Relaxed structures: amorphous Zn69Sn24Al7 oxide

A learned potential made each cell by melting and quenching, and DFT then relaxed it at 0 K.

A cell of the glass, with its volume free (Al4O56Sn10Zn30), relaxed in r2SCAN+rVV10:
100
Lattice="10.6863 0 0 0 10.6863 0 0 0 10.6863" pbc="T T T"
Zn 7.264 1.363 0.038
Zn 1.866 6.98 0.085
O 1.331 2.691 0.194
Zn 6.808 8.306 0.286
O 5.448 3.714 0.353
Sn 9.62 6.268 0.419
O 8.969 1.638 0.806
Sn 6.64 5.244 0.861
O 0.362 10.657 0.894
O 3.379 0.678 0.98
Zn 2.081 9.81 1.145
Zn 9.912 9.142 1.179
Zn 3.962 4.391 1.376
O 10.304 4.647 1.382
O 0.462 7.454 1.623
O 6.434 0.88 1.703
Sn 4.993 10.266 1.784
O 8.196 6.574 1.947
Zn 0.964 3.527 2.053
O 7.427 4.009 2.219
O 3.487 8.952 2.333
O 5.228 5.612 2.412
O 6.2 8.586 2.361
Zn 9.811 0.928 2.486
Zn 2.703 1.651 2.587
O 2.825 3.634 2.662
Zn 6.947 2.25 2.817
Zn 9.19 4.524 2.836
Zn 4.567 7.348 2.844
O 9.006 9.672 2.818
O 0.794 1.784 3.201
Sn 7.95 8.062 3.436
O 4.102 0.653 3.592
Sn 0.966 7.218 3.623
O 8.56 1.696 3.897
Zn 6.514 4.98 3.866
O 0.733 5.241 4.009
O 3.024 6.8 4.129
Zn 2.934 9.822 4.09
O 1.156 9.129 4.166
Zn 2.659 4.751 4.31
O 6.217 3.074 4.492
O 9.757 7.471 4.537
O 8.605 4.594 4.588
O 6.928 6.751 4.558
Zn 8.563 10.678 4.843
Zn 4.598 2.064 4.953
Zn 0.615 1.412 5.128
O 7.35 9.237 5.093
Zn 9.927 5.699 5.438
Sn 8.058 2.938 5.534
O 3.732 3.823 5.635
Zn 0.083 8.832 5.906
O 3.41 9.273 5.923
O 2.351 1.285 6.017
O 10.157 10.678 6.017
O 4.993 6.575 6.113
O 10.059 2.603 6.236
O 1.305 6.898 6.227
Sn 3.202 7.337 6.32
Sn 6.564 7.832 6.303
O 7.878 1.199 6.537
Zn 5.285 4.605 6.539
O 4.972 0.998 6.594
Al 3.444 0.135 6.789
O 7.094 3.994 6.945
Zn 2.66 2.946 7.057
O 9.669 5.23 7.31
Al 9.535 0.899 7.53
Al 10.349 3.646 7.639
O 5.739 9.168 7.627
Sn 6.516 0.319 7.724
O 7.811 7.232 7.682
O 1.318 4.076 7.874
Zn 0.385 6.512 7.933
O 10.662 8.456 7.871
Zn 7.794 5.326 8.183
O 5.237 4.994 8.439
O 3.557 7.294 8.365
O 3.109 10.484 8.47
O 8.356 10.484 8.506
O 0.305 0.515 8.636
Zn 8.857 8.616 8.599
O 9.51 2.514 8.719
Zn 1.28 9.546 8.819
O 3.432 2.771 8.855
O 6.142 1.513 9.245
Zn 5.317 3.23 9.153
Zn 4.181 8.996 9.258
Al 4.418 6.141 9.422
Zn 2.058 4.057 9.667
O 0.425 6.107 9.801
Zn 3.296 1.209 9.855
O 8.118 5.285 10.138
Sn 10.513 1.561 10.266
O 2.3 8.738 10.271
O 3.14 5.494 10.547
O 5.67 6.757 10.531
O 8.792 8.175 10.566
O 5.449 9.626 10.575

A cell of the glass, with its volume free (Al4O56Sn10Zn30), relaxed in r2SCAN+rVV10:
100
Lattice="10.6406 0 0 0 10.6406 0 0 0 10.6406" pbc="T T T"
Zn 7.953 3.259 0.25
Zn 0.824 7.257 0.203
O 8.616 1.426 0.39
Zn 0.595 4.189 0.405
O 2.003 5.556 0.357
Al 5.124 0.168 0.483
O 4.538 9.131 0.64
O 3.521 0.835 0.732
O 6.891 7.786 0.83
O 1.29 2.384 0.916
O 7.782 5.058 1.024
Zn 6.068 5.984 0.99
Zn 2.69 9.793 1.297
O 10.055 6.797 1.504
Zn 3.369 4.602 1.699
O 6.265 0.078 1.796
Zn 8.474 7.829 1.992
O 9.061 9.644 1.989
O 10.479 4.174 2.234
Sn 8.118 0.766 2.3
Zn 5.852 8.822 2.305
O 1.559 8.917 2.442
O 7.42 2.715 2.46
O 5.132 5.174 2.51
Zn 8.469 4.304 2.699
Sn 0.963 2.474 2.945
Al 10.54 5.836 2.91
Zn 0.088 9.968 2.892
O 9.974 1.322 3.112
O 2.678 3.601 3.222
O 4.439 7.894 3.271
Zn 5.932 3.57 3.352
O 1.452 6.175 3.593
O 7.195 7.713 3.582
Zn 2.54 7.827 3.652
O 1.91 0.818 3.902
O 9.184 5.556 4.069
O 7.786 0.11 4.241
Sn 5.51 6.502 4.202
Zn 3.41 1.779 4.575
O 5.18 2.35 4.567
O 0.537 3.395 4.743
Zn 8.389 8.944 4.716
O 10.313 9.739 4.837
Sn 2.026 4.77 4.961
O 6.531 4.892 4.969
Zn 9.548 0.994 5.161
O 3.809 5.678 5.188
Zn 6.549 1.183 5.268
Zn 9.483 3.959 5.294
O 8.273 2.412 5.624
O 2.421 8.387 5.578
Sn 1.44 10.166 5.739
Zn 8.011 6.097 5.763
O 2.948 3.285 6.048
Zn 4.928 3.893 6.107
O 5.662 7.249 6.097
O 3.123 0.655 6.395
O 0.898 5.635 6.433
O 8.425 7.897 6.404
O 0.497 1.199 6.486
Zn 3.819 7.232 6.496
O 6.103 10.374 6.554
O 8.814 4.652 7.043
Zn 6.653 8.606 6.977
Zn 1.257 7.363 7.08
O 5.874 2.322 7.193
Sn 1.963 2.196 7.427
Sn 7.81 2.929 7.545
O 0.618 9.138 7.479
Sn 4.746 0.456 7.763
O 4.653 4.663 8.004
Zn 9.528 8.214 8.049
Zn 10.551 4.988 8.087
O 8.861 1.485 8.328
O 2.933 6.904 8.254
O 3.485 9.713 8.457
O 1.62 3.889 8.582
O 3.582 1.896 8.714
Zn 6.156 5.588 8.686
O 5.79 8.423 8.788
Zn 1.551 9.94 8.965
O 7.679 6.543 9.08
O 10.465 6.735 9.118
Zn 5.184 2.956 9.202
O 1.283 1.216 9.272
O 6.952 3.696 9.263
Sn 3.122 5.099 9.298
O 8.432 9.205 9.324
Zn 7.825 0.347 9.511
O 5.846 0.71 9.599
Sn 3.956 8.143 9.625
Zn 10.162 1.891 9.785
O 9.775 3.926 9.82
Al 7.196 8.076 9.772
O 4.639 6.26 10.241
Zn 9.025 5.799 10.28
Al 2.634 1.998 10.41
O 2.031 8.644 10.35
O 3.709 3.537 10.611

A cell of the glass, with its volume free (Al2O56Sn11Zn31), relaxed in r2SCAN+rVV10:
100
Lattice="10.5449 0 0 0 10.5449 0 0 0 10.5449" pbc="T T T"
O 4.626 2.977 0.124
Zn 7.715 7.068 0.206
O 2.423 0.58 0.401
O 4.292 6.852 0.416
O 7.563 2.204 0.476
Zn 9.144 9.635 0.601
O 7.093 5.195 0.654
O 10.214 3.865 0.815
Zn 2.435 6.47 0.791
O 9.511 7.733 0.86
Zn 5.702 9.137 0.869
O 2.045 8.378 0.976
Sn 4.24 1.225 1.186
O 9.688 0.81 1.375
Zn 3.214 3.911 1.405
Zn 8.578 4.539 1.727
Zn 1.061 1.076 1.792
Zn 5.417 6.14 1.78
O 6.655 7.573 1.825
O 7.426 9.969 1.956
O 4.376 9.892 2.247
Sn 7.941 1.358 2.417
O 2.977 2.205 2.406
O 2.112 5.303 2.433
O 4.759 4.535 2.528
O 5.82 1.636 2.649
Zn 0.539 4.164 2.646
Zn 10.294 7.234 2.596
Sn 2.807 8.752 2.88
O 7.959 3.264 3.135
O 9.639 5.475 3.089
O 4.129 7.198 3.29
O 1.662 10.433 3.342
O 0.6 2.38 3.354
Sn 7.374 8.435 3.425
Zn 6.068 3.5 3.541
O 1.342 7.63 3.68
O 9.316 8.541 3.823
Zn 4.983 0.346 3.884
Sn 3.514 5.374 3.976
Al 2.238 2.002 4.174
O 8.747 0.664 4.315
Zn 10.539 10.01 4.28
O 2.588 3.707 4.703
O 7.435 6.847 4.705
O 6.238 9.603 4.674
Zn 8.748 5.196 4.793
O 3.736 1.227 4.972
Zn 10.059 2.094 4.996
O 5.151 4.559 5.086
O 3.216 8.915 5.326
O 6.613 2.115 5.661
Sn 1.612 7.587 5.686
O 1.255 1.512 5.763
Zn 9.153 7.836 5.778
Sn 7.42 0.22 5.95
Zn 4.733 2.706 5.854
O 9.477 3.66 5.914
O 2.907 6.084 5.886
O 10.461 6.441 5.877
Zn 6.073 6.036 5.964
O 0.552 9.232 6.089
Zn 4.889 8.867 6.231
Zn 2.337 10.473 6.157
Zn 2.65 4.214 6.548
O 7.531 5.002 6.668
O 8.178 9.076 6.779
Zn 0.077 4.874 6.995
O 8.757 1.229 7.062
Sn 7.827 3.039 7.108
O 5.689 7.44 7.251
O 5.948 10.185 7.385
O 3.75 2.742 7.526
Zn 1.5 1.893 7.788
O 1.397 3.854 7.921
O 2.778 0.227 8.105
Zn 4.633 0.98 8.24
Zn 9.771 0.067 8.33
Zn 8.423 5.659 8.273
Al 7.184 8.782 8.302
O 6.322 2.273 8.469
O 3.013 7.98 8.626
O 10.374 5.828 8.735
O 5.262 5.044 8.859
O 8.241 7.405 8.864
O 8.308 3.824 8.961
Sn 4.718 7.001 9.033
O 0.139 1.587 9.097
Zn 3.6 3.884 9.071
O 0.331 9.293 9.304
O 8.156 9.983 9.39
Zn 10.208 7.545 9.457
Zn 6.95 0.828 9.711
O 6.083 8.319 9.685
Sn 2.253 9.541 9.701
Zn 0.635 4.421 9.77
Sn 6.458 3.712 9.977
O 5.152 0.24 10.251
O 2.45 4.759 10.341
Zn 9.534 2.307 10.387

A cell of the glass, with its volume free (Al4O56Sn10Zn30), relaxed in r2SCAN+rVV10:
100
Lattice="10.5768 0 0 0 10.5768 0 0 0 10.5768" pbc="T T T"
O 0.821 0.085 0.081
O 0.866 5.963 0.128
O 3.614 8.968 0.148
Zn 5.582 9.39 0.099
Zn 5.376 1.805 0.229
Zn 5.352 4.824 0.31
O 8.595 0.622 0.654
O 4.216 6.26 0.837
O 9.439 8.488 0.821
O 9.886 3.031 0.992
O 6.494 8.031 1.057
O 2.289 3.907 1.188
O 5.824 0.28 1.292
O 7.003 5.142 1.444
Sn 8.066 6.915 1.388
O 5.039 3.233 1.489
Zn 0.379 4.527 1.488
Zn 0.547 7.288 1.508
Sn 10.205 10.223 1.65
Zn 2.842 8.467 1.894
Al 7.353 0.602 2.027
Zn 3.248 2.507 2.068
O 9.67 6.072 2.127
Zn 3.122 5.321 2.235
Zn 5.319 7.071 2.319
O 3.263 0.65 2.503
O 7.564 2.296 2.531
O 1.008 9.011 2.521
O 2.055 6.766 2.828
Zn 9.478 2.503 2.864
Sn 6.387 3.902 2.931
O 8.383 10.006 2.897
O 0.038 0.939 3.199
O 4.313 8.54 3.256
O 4.792 5.259 3.43
O 10.528 4.049 3.515
O 7.296 7.211 3.451
Al 4.345 10.309 3.567
O 6.06 0.048 3.954
Zn 1.904 0.971 3.969
O 2.759 3.1 4.013
Zn 9.42 5.695 4.002
Zn 1.149 7.855 4.237
Sn 7.303 9.038 4.282
O 7.753 4.656 4.438
O 5.582 2.895 4.496
O 9.998 7.258 4.887
Zn 4.247 7.424 5.006
O 3.328 10.548 5.033
Sn 1.022 3.578 5.103
Zn 9.948 0.544 5.223
Zn 6.579 1.416 5.231
Sn 4.128 4.067 5.21
O 8.482 1.925 5.274
Zn 6.837 6.248 5.361
O 5.987 8.192 5.574
O 0.982 1.697 5.66
Al 8.365 3.593 5.769
O 2.508 7.747 5.765
O 8.418 9.672 5.821
O 2.316 4.858 5.892
O 0.521 9.531 5.929
O 4.987 5.736 5.99
O 9.98 4.144 6.236
Sn 2.461 9.647 6.579
Sn 9.643 8.152 6.664
O 8.006 6.776 6.939
O 7.226 3.929 7.073
Zn 1.88 6.337 7.085
O 6.316 1.229 7.157
O 4.381 3.184 7.155
Zn 5.945 8.323 7.5
Zn 7.979 0.284 7.737
O 4.095 9.176 7.672
O 0.241 6.99 7.792
Zn 4.513 5.312 7.857
Al 6.072 2.865 7.979
Zn 10.365 3.375 7.977
O 1.972 0.325 8.087
Zn 2.85 2.198 8.098
Zn 5.052 0.169 8.234
O 9.367 9.452 8.269
O 9.436 1.631 8.465
Sn 7.394 5.575 8.491
O 5.72 6.821 8.647
O 1.525 3.406 8.657
O 2.962 6.021 8.689
Zn 0.165 0.186 8.822
O 6.648 9.605 8.936
O 5.786 4.339 9.094
O 8.985 4.348 9.151
Zn 10.149 6.145 9.371
O 4.046 1.295 9.489
O 6.844 2.132 9.525
Zn 3.948 7.313 9.743
Zn 8.312 8.845 9.79
Zn 2.163 4.692 9.931
O 8.32 6.786 9.859
Zn 2.665 10.569 10.122
Sn 8.69 2.441 10.175
